Relaxed surfaces of Sc6Ni2Pd (Immm)

Miller indices refer to the conventional cell with roughly a = 8.8 Å, b = 8.9 Å, c = 9.0 Å. A slab's termination, or an adsorbate's site, needn't be the most stable one. Unless it was free, the lattice is the bulk crystal's, which may come from another functional.

A (110) slab (16 Ni, 8 Pd and 48 Sc atoms), relaxed in r2SCAN:
72
Lattice="8.8357 0 0 0 12.5205 0 0 0 27.4179" pbc="T T F"
Pd 0 10.373 7.939
Pd 4.418 9.241 8.008
Sc 0 0.443 8.333
Sc 4.418 6.435 8.367
Sc 1.803 8.405 8.731
Sc 7.033 8.405 8.731
Sc 2.659 2.209 8.847
Sc 6.177 2.209 8.847
Sc 2.847 11.393 9.202
Sc 5.989 11.393 9.202
Sc 1.5 5.148 9.37
Sc 7.335 5.148 9.37
Ni 0 7.246 9.85
Ni 4.418 1.014 9.884
Ni 1.289 0.369 10.43
Ni 7.547 0.369 10.43
Ni 3.16 6.513 10.499
Ni 5.676 6.513 10.499
Sc 0 10.401 10.505
Sc 4.418 4.116 10.599
Sc 4.418 8.945 10.657
Sc 0 2.693 10.769
Ni 4.418 11.736 11.396
Ni 0 5.488 11.531
Sc 1.518 7.78 11.911
Sc 7.318 7.78 11.911
Sc 2.888 1.509 11.964
Sc 5.948 1.509 11.964
Sc 2.402 10.841 12.432
Sc 6.434 10.841 12.432
Sc 2.045 4.564 12.508
Sc 6.791 4.564 12.508
Sc 0 0.396 12.98
Sc 4.418 6.663 12.979
Pd 0 3.324 13.736
Pd 4.418 3.295 13.735
Pd 0 9.606 13.683
Pd 4.418 9.578 13.682
Sc 0 6.238 14.439
Sc 4.418 12.505 14.438
Sc 2.373 8.337 14.91
Sc 6.463 8.337 14.91
Sc 2.016 2.06 14.986
Sc 6.82 2.06 14.986
Sc 2.9 5.121 15.507
Sc 5.935 5.121 15.507
Sc 1.53 11.392 15.454
Sc 7.306 11.392 15.454
Ni 4.418 7.413 15.887
Ni 0 1.165 16.022
Sc 4.418 10.208 16.649
Sc 0 3.956 16.761
Sc 0 8.785 16.819
Sc 4.418 2.5 16.912
Ni 1.258 6.388 16.919
Ni 7.578 6.388 16.919
Ni 3.129 0.011 16.988
Ni 5.706 0.011 16.988
Ni 0 11.887 17.533
Ni 4.418 5.655 17.568
Sc 2.917 7.753 18.047
Sc 5.918 7.753 18.047
Sc 1.571 1.508 18.216
Sc 7.265 1.508 18.216
Sc 1.759 10.692 18.571
Sc 7.077 10.692 18.571
Sc 2.615 4.496 18.687
Sc 6.221 4.496 18.687
Sc 0 6.466 19.051
Sc 4.418 12.458 19.085
Pd 0 3.66 19.41
Pd 4.418 2.528 19.479

A (110) slab (8 Ni, 4 Pd and 24 Sc atoms), relaxed in r2SCAN with the first 13 atoms held:
36
Lattice="7.6621 0 0 -2.5676 7.2191 0 0 0 26.8557" pbc="T T F"
Ni 3.186 3.159 11.507
Sc 0.507 3.175 11.843
Sc 2.273 5.677 11.843
Sc 2.7 0.828 12.473
Sc 5.219 4.398 12.473
Sc 7.274 0.274 13.147
Pd 4.949 1.914 13.709
Pd -0.166 5.524 13.709
Sc 2.625 3.555 14.271
Sc -0.463 3.001 14.945
Sc 2.112 6.65 14.945
Sc 1.729 0.654 15.575
Sc 5.058 5.371 15.575
Pd -0.742 5.931 7.89
Pd 5.171 1.758 8.018
Sc 7.377 0.201 8.313
Sc -0.212 3.357 8.714
Sc 1.86 6.294 8.714
Sc 2.596 1.637 9.257
Sc 4.422 4.224 9.257
Ni 1.828 4.117 9.794
Ni 0.51 1.124 10.505
Sc -0.739 5.929 10.461
Ni 4.206 6.362 10.505
Sc 5.458 1.555 10.726
Ni 6.638 0.723 15.877
Sc 4.369 2.324 16.654
Ni 1.722 2.697 17.01
Ni 3.13 4.692 17.01
Sc 0.334 5.172 16.974
Ni -2.109 6.896 17.617
Sc -0.422 2.139 18.059
Sc 2.938 6.9 18.059
Sc 2.431 0.555 18.68
Sc 5.386 4.743 18.68
Sc 2.146 3.893 19.103

A (011) slab (16 Ni, 8 Pd and 48 Sc atoms), relaxed in r2SCAN:
72
Lattice="7.6621 0 0 -2.3603 14.3779 0 0 0 27.4705" pbc="T T F"
Pd -0.369 5.102 7.919
Sc 5.052 3.54 8.249
Sc 0.141 10.769 8.243
Ni 2.936 2.055 8.336
Ni 5.67 9.297 8.355
Sc 5.18 0.391 9.038
Sc 0.325 2.24 8.967
Sc 4.897 6.752 8.969
Sc 3.059 9.328 9.02
Sc 4.828 11.931 9.04
Sc -0.254 13.996 9.019
Sc 2.159 4.8 9.053
Sc 0.251 7.568 9.051
Ni 5.756 2.363 10.437
Ni 4.218 4.615 10.447
Ni 0.81 9.584 10.401
Ni -0.764 11.792 10.395
Sc -0.749 4.821 10.504
Sc 1.92 12.024 10.493
Pd 5.112 14.28 10.538
Pd 2.565 7.103 10.583
Sc 3.075 2.171 10.733
Sc 5.784 9.347 10.741
Sc 0.165 2.191 12.181
Sc 4.796 6.606 12.189
Sc 2.857 9.398 12.198
Sc -0.247 13.791 12.194
Sc 5.22 0.241 12.288
Sc 2.036 4.834 12.301
Sc 0.25 7.439 12.304
Sc 4.699 12.023 12.291
Sc 4.918 3.435 12.854
Sc -0.059 10.634 12.85
Ni -0.691 4.854 13.002
Ni 1.969 12.067 12.976
Pd 2.462 1.726 13.734
Pd 5.159 8.928 13.736
Ni 0.65 5.8 14.468
Ni 3.292 12.964 14.494
Sc 0.018 0.019 14.62
Sc 2.704 7.219 14.617
Sc -0.29 3.215 15.167
Sc 5.585 5.82 15.169
Sc 2.401 10.413 15.182
Sc 0.562 13.009 15.179
Sc 4.765 1.256 15.273
Sc 2.826 4.048 15.281
Sc -0.206 8.462 15.29
Sc 5.509 11.241 15.276
Sc 1.837 1.307 16.729
Sc 4.547 8.483 16.737
Pd 5.056 3.551 16.887
Pd 0.149 10.752 16.933
Sc 0.708 5.833 16.967
Ni 3.403 6.039 17.024
Ni 1.865 8.291 17.034
Sc 3.342 13.008 16.977
Ni 6.812 1.07 17.069
Ni -1.637 13.24 17.076
Sc -0.292 3.086 18.42
Sc 5.463 5.854 18.418
Sc 2.441 10.263 18.433
Sc 0.433 13.101 18.43
Sc 4.563 1.326 18.451
Sc 2.724 3.901 18.501
Sc -0.366 8.413 18.504
Sc 5.516 11.035 18.451
Ni 1.951 1.357 19.116
Ni 4.686 8.599 19.134
Sc 2.569 7.114 19.222
Sc 5.12 14.262 19.227
Pd 0.328 5.552 19.552

A (010) slab (12 Ni, 6 Pd and 36 Sc atoms), relaxed in r2SCAN:
54
Lattice="8.7632 0 0 0 8.8357 0 0 0 27.934" pbc="T T F"
Sc 4.382 2.917 7.76
Sc 4.382 5.919 7.76
Sc 2.544 0 8.08
Sc 6.219 0 8.08
Ni 4.382 1.231 9.369
Ni 4.382 7.604 9.369
Ni 3.155 4.418 9.464
Ni 5.609 4.418 9.464
Pd 0 0 9.624
Sc 1.685 2.455 9.566
Sc 7.078 2.455 9.566
Sc 1.685 6.381 9.566
Sc 7.078 6.381 9.566
Pd 0 4.418 10.251
Sc 4.382 2.876 11.321
Sc 4.382 5.959 11.321
Sc 2.769 0 11.373
Sc 5.994 0 11.373
Sc 0 1.549 12.115
Sc 0 7.286 12.115
Sc 1.706 4.418 12.231
Sc 7.057 4.418 12.231
Ni 1.227 0 13.967
Pd 4.382 0 13.967
Ni 7.537 0 13.967
Sc 2.666 2.013 13.967
Sc 6.097 2.013 13.967
Ni 0 3.224 13.967
Pd 4.382 4.418 13.967
Ni 0 5.611 13.967
Sc 2.666 6.823 13.967
Sc 6.097 6.823 13.967
Sc 1.706 4.418 15.703
Sc 7.057 4.418 15.703
Sc 0 1.549 15.819
Sc 0 7.286 15.819
Sc 2.769 0 16.561
Sc 5.994 0 16.561
Sc 4.382 2.876 16.613
Sc 4.382 5.959 16.613
Pd 0 4.418 17.683
Pd 0 0 18.31
Sc 1.685 2.455 18.368
Sc 7.078 2.455 18.368
Sc 1.685 6.381 18.368
Sc 7.078 6.381 18.368
Ni 3.155 4.418 18.47
Ni 5.609 4.418 18.47
Ni 4.382 1.231 18.565
Ni 4.382 7.604 18.565
Sc 2.544 0 19.854
Sc 6.219 0 19.854
Sc 4.382 2.917 20.174
Sc 4.382 5.919 20.174

A (130) slab (16 Ni, 8 Pd and 48 Sc atoms), relaxed in r2SCAN:
72
Lattice="8.8357 0 0 -4.4179 13.8844 0 0 0 26.1882" pbc="T T F"
Ni 0.108 13.538 7.949
Sc -0.008 7.024 8.279
Sc -1.927 11.443 8.267
Sc 1.914 11.421 8.254
Ni 4.412 12.676 8.252
Sc 5.915 4.843 8.601
Sc 2.907 4.852 8.624
Sc 7.155 0.533 8.998
Sc 4.403 2.044 8.984
Sc 1.614 0.554 9.075
Pd -0.015 9.717 9.187
Pd 4.413 10.24 9.224
Sc -0.002 3.639 9.28
Sc 2.644 8.165 9.409
Sc 6.188 8.176 9.404
Ni 4.43 6.516 9.944
Ni -1.269 5.783 10.053
Ni 1.236 5.783 10.062
Sc -0.01 13.082 10.183
Ni 4.423 4.163 10.694
Sc 4.412 12.284 10.74
Sc 2.276 2.98 11.193
Sc 6.56 2.966 11.175
Sc -1.608 10.622 11.335
Sc 1.603 10.621 11.326
Sc -0.007 7.799 11.419
Pd 0.007 1.45 11.61
Sc 4.421 9.066 11.788
Pd 4.415 1.457 11.898
Sc 2.88 6.131 11.952
Sc 5.955 6.128 11.964
Sc -2.155 13.726 12.349
Sc 2.155 13.731 12.331
Sc -0.004 4.781 12.487
Ni 0.003 12.368 12.783
Ni -3.296 11.173 13.102
Ni 3.296 11.18 13.086
Ni -0.003 9.984 13.405
Sc 4.422 3.687 13.701
Sc 2.155 8.626 13.84
Sc -2.155 8.621 13.858
Sc 1.538 2.337 14.236
Sc 7.299 2.34 14.224
Pd 0.002 7.011 14.291
Sc 4.415 13.286 14.401
Pd 4.411 7.018 14.578
Sc 4.425 0.669 14.769
Sc -1.603 11.731 14.862
Sc 1.608 11.731 14.853
Sc 2.142 5.488 14.995
Sc 6.694 5.502 15.013
Sc 4.424 10.069 15.448
Ni -0.005 4.305 15.494
Sc 0.01 9.27 16.005
Ni 3.182 2.685 16.127
Ni 5.686 2.685 16.135
Ni -0.012 1.952 16.244
Sc 1.774 0.303 16.779
Sc 7.065 0.292 16.784
Sc 4.42 4.829 16.908
Pd 4.422 12.112 16.964
Pd 0.015 12.635 17.001
Sc 2.804 7.914 17.113
Sc 0.015 6.424 17.204
Sc 6.099 7.935 17.19
Sc 1.511 3.616 17.564
Sc 7.338 3.625 17.587
Sc 4.426 1.444 17.91
Ni 4.424 9.676 17.936
Sc -1.914 10.931 17.934
Sc 1.927 10.909 17.921
Ni -0.108 8.814 18.24

A (111) slab (20 Ni, 10 Pd and 60 Sc atoms), relaxed in r2SCAN:
90
Lattice="12.5205 0 0 6.1334 10.828 0 0 0 26.6287" pbc="T T F"
Sc 7.607 3.824 7.578
Ni 13.714 7.602 7.607
Ni 6.246 5.876 7.662
Sc 13.057 1.991 7.898
Sc 14.507 10.037 7.939
Sc 16.385 7.26 8.033
Sc 8.156 9.941 8.049
Sc 11.379 8.912 8.052
Sc 4.465 4.06 8.363
Sc 13.871 5.173 8.397
Sc 8.862 6.811 8.42
Pd 3.235 1.615 8.502
Pd 9.485 1.689 8.531
Sc 10.666 4.197 8.583
Ni 6.381 7.964 8.697
Sc 6.095 1.312 8.85
Ni 11.64 6.502 8.896
Sc 17.55 10.185 8.992
Ni 1.03 0.424 9.929
Ni 12.615 9.909 9.936
Sc 13.821 7.742 10.056
Sc 6.53 5.666 10.166
Sc 2.014 2.855 10.512
Sc 3.829 0.016 10.58
Sc 8.222 2.922 10.58
Pd 3.241 5.371 10.607
Sc 11.388 1.937 10.664
Pd 9.445 5.366 10.754
Sc 7.483 8.703 10.854
Sc 10.647 7.82 10.965
Sc 15.083 10.664 11.021
Sc 16.9 7.9 11.095
Sc 12.308 5.069 11.212
Sc 5.08 3.004 11.393
Ni 6.369 0.825 11.45
Ni 17.836 10.232 11.59
Sc 1.407 0.458 12.638
Ni 7.296 4.131 12.589
Ni 12.635 2.649 12.729
Sc 12.842 9.34 12.819
Sc 8.25 6.469 12.996
Sc 14.51 6.492 12.989
Sc 10.091 3.777 13.072
Sc 5.103 5.546 13.129
Pd 9.454 9.006 13.314
Pd 15.714 9.006 13.314
Sc 7.672 1.639 13.5
Sc 4.524 0.715 13.632
Sc 10.785 0.692 13.639
Sc 2.684 3.407 13.557
Sc 6.065 8.672 13.81
Ni 12.66 4.535 13.9
Ni 5.478 3.054 14.039
Sc 11.367 6.726 13.99
Ni 13.593 7.78 15.038
Sc 7.695 4.18 15.236
Ni 6.405 6.36 15.179
Sc 12.987 2.115 15.417
Sc 14.528 10.112 15.534
Sc 16.345 7.348 15.608
Sc 8.261 10.192 15.664
Sc 11.424 9.31 15.774
Pd 3.329 1.818 15.874
Pd 9.534 1.813 16.022
Sc 4.552 4.263 16.049
Sc 13.907 5.248 15.965
Sc 8.946 7.168 16.049
Sc 10.76 4.33 16.117
Sc 6.244 1.518 16.463
Sc 17.607 10.271 16.573
Ni 11.744 6.76 16.699
Ni 6.292 8.104 16.693
Sc 13.878 7.827 17.637
Ni 1.134 0.683 17.733
Sc 6.679 5.872 17.779
Ni 12.527 10.048 17.932
Sc 2.108 2.987 18.046
Pd 3.289 5.495 18.097
Pd 9.54 5.569 18.126
Sc 3.912 0.373 18.209
Sc 11.424 2.011 18.231
Sc 8.309 3.125 18.265
Sc 10.752 8.071 18.58
Sc 7.529 9.1 18.577
Sc 15.043 10.752 18.596
Sc 12.238 5.193 18.731
Sc 16.921 7.975 18.69
Ni 6.528 1.308 18.966
Ni 17.714 10.41 19.022
Sc 5.168 3.36 19.05
